Relaxed point defects in PbS (Pm-3m)

Each is one defect in a periodic cell, named by the atoms that it adds and removes. Nearby atoms may have rearranged, and its site needn't be the most stable one. Unless it was free, the lattice is the bulk crystal's, which may come from another functional.

One Pb vacancy (Pb26S27), relaxed in r2SCAN:
53
Lattice="10.9114 0 0 0 10.9114 0 0 0 10.9114" pbc="T T T"
Pb 3.14 0 0
Pb 7.771 0 0
Pb 0 3.14 0
Pb 3.692 3.692 0
Pb 7.219 3.692 0
Pb 3.692 7.219 0
Pb 7.219 7.219 0
Pb 0 7.771 0
S 5.456 5.456 1.618
S 1.802 1.802 1.802
S 9.11 1.802 1.802
S 1.802 9.11 1.802
S 9.11 9.11 1.802
S 5.456 1.97 1.97
S 1.97 5.456 1.97
S 8.941 5.456 1.97
S 5.456 8.941 1.97
Pb 0 0 3.14
Pb 3.621 3.621 3.621
Pb 7.291 3.621 3.621
Pb 3.621 7.291 3.621
Pb 7.291 7.291 3.621
Pb 3.692 0 3.692
Pb 7.219 0 3.692
Pb 0 3.692 3.692
Pb 0 7.219 3.692
S 5.456 1.618 5.456
S 1.97 1.97 5.456
S 8.941 1.97 5.456
S 1.618 5.456 5.456
S 5.456 5.456 5.456
S 9.293 5.456 5.456
S 1.97 8.941 5.456
S 8.941 8.941 5.456
S 5.456 9.293 5.456
Pb 3.692 0 7.219
Pb 7.219 0 7.219
Pb 0 3.692 7.219
Pb 0 7.219 7.219
Pb 3.621 3.621 7.291
Pb 7.291 3.621 7.291
Pb 3.621 7.291 7.291
Pb 7.291 7.291 7.291
Pb 0 0 7.771
S 5.456 1.97 8.941
S 1.97 5.456 8.941
S 8.941 5.456 8.941
S 5.456 8.941 8.941
S 1.802 1.802 9.11
S 9.11 1.802 9.11
S 1.802 9.11 9.11
S 9.11 9.11 9.11
S 5.456 5.456 9.293
